Relaxed structures from a DFT study of the aqueous cleavage of the In-N bond of [In(OH)3-NH2]⁻ (a cluster model of InN in an alkali) by HCl; 3 further explicit waters, its parts already together

They can include metastable forms and fragments. Learned potentials proposed many of the starting structures.

The reactants' complex (1 Cl, 12 H, 1 In, 1 N and 6 O atoms, charge -1, singlet), relaxed in B3LYP-D4 in a continuum of water:
21
pbc="F F F"
O -0.241 -1.325 -0.438
In 0.54 0.074 0.932
O 2.581 0.049 1.307
O 0.936 1.398 -0.968
N 0.197 -1.237 2.787
Cl -1.69 3.019 -1.208
O 0.968 -0.719 -2.715
O -2.485 -0.097 -1.437
O -0.779 1.511 1.635
H -0.348 -2.207 -0.051
H 3.038 0.577 0.635
H 0.133 1.956 -1.136
H 0.48 -0.751 3.643
H 0.732 -2.109 2.748
H 0.995 0.776 -1.736
H 0.304 -0.662 -3.417
H 0.487 -1.105 -1.928
H -2.264 0.856 -1.37
H -1.696 -0.563 -1.064
H -1.099 2.045 0.883
H -0.788 -1.49 2.898

The products' complex (1 Cl, 12 H, 1 In, 1 N and 6 O atoms, charge -1, singlet), relaxed in B3LYP-D4 in a continuum of water:
21
pbc="F F F"
O 1.563 2.572 0.996
In 0.903 0.625 1.324
O 0.836 0.534 -0.985
O 2.146 -1.065 1.242
N -1.541 1.353 -1.942
Cl 0.902 0.888 3.87
O -1.12 0.071 1.258
O 1.133 -2.264 -0.959
O -1.522 -2.182 -0.071
H 1.678 3.001 1.857
H 0.913 -0.42 -1.214
H -0.061 0.844 -1.362
H -2.208 0.577 -1.946
H -1.52 1.729 -2.893
H -1.463 0.017 2.163
H -1.945 2.081 -1.347
H 3.075 -0.793 1.185
H 0.188 -2.345 -0.692
H 1.584 -1.936 -0.134
H -1.404 -1.322 0.438
H -2.136 -1.966 -0.788

An intermediate (1 Cl, 12 H, 1 In, 1 N and 6 O atoms, charge -1, singlet), relaxed in B3LYP-D4 in a continuum of water:
21
pbc="F F F"
O -1.23 1.22 0.11
In -0.009 -0.018 -1.102
O 1.382 1.17 -2.143
O 0.071 -2.107 -0.91
N 1.474 0.02 0.666
Cl -1.697 -0.132 -3.007
O -0.602 -2.718 1.586
O 0.51 3.327 -0.578
O -1.509 -0.185 2.43
H -2.091 1.349 -0.316
H 1.097 1.275 -3.063
H -0.526 -2.519 -1.553
H 2.326 -0.512 0.476
H 1.758 0.976 0.895
H 1.047 -0.378 1.506
H -0.339 -2.524 0.636
H 0.22 -2.979 2.025
H -0.2 2.753 -0.211
H 0.945 2.713 -1.217
H -1.189 -1.078 2.172
H -1.438 0.348 1.596

A reactant or product on its own (1 Cl, 3 H, 1 In and 3 O atoms, charge -1, singlet), relaxed in B3LYP-D4 in a continuum of water:
8
pbc="F F F"
O -0.907 0.937 -1.627
In -0.159 0.015 0.067
O 1.86 -0.446 -0.022
O -0.533 1.377 1.575
Cl -1.382 -2.07 0.476
H -0.554 0.495 -2.414
H 1.976 -1.29 -0.485
H -0.301 0.983 2.43
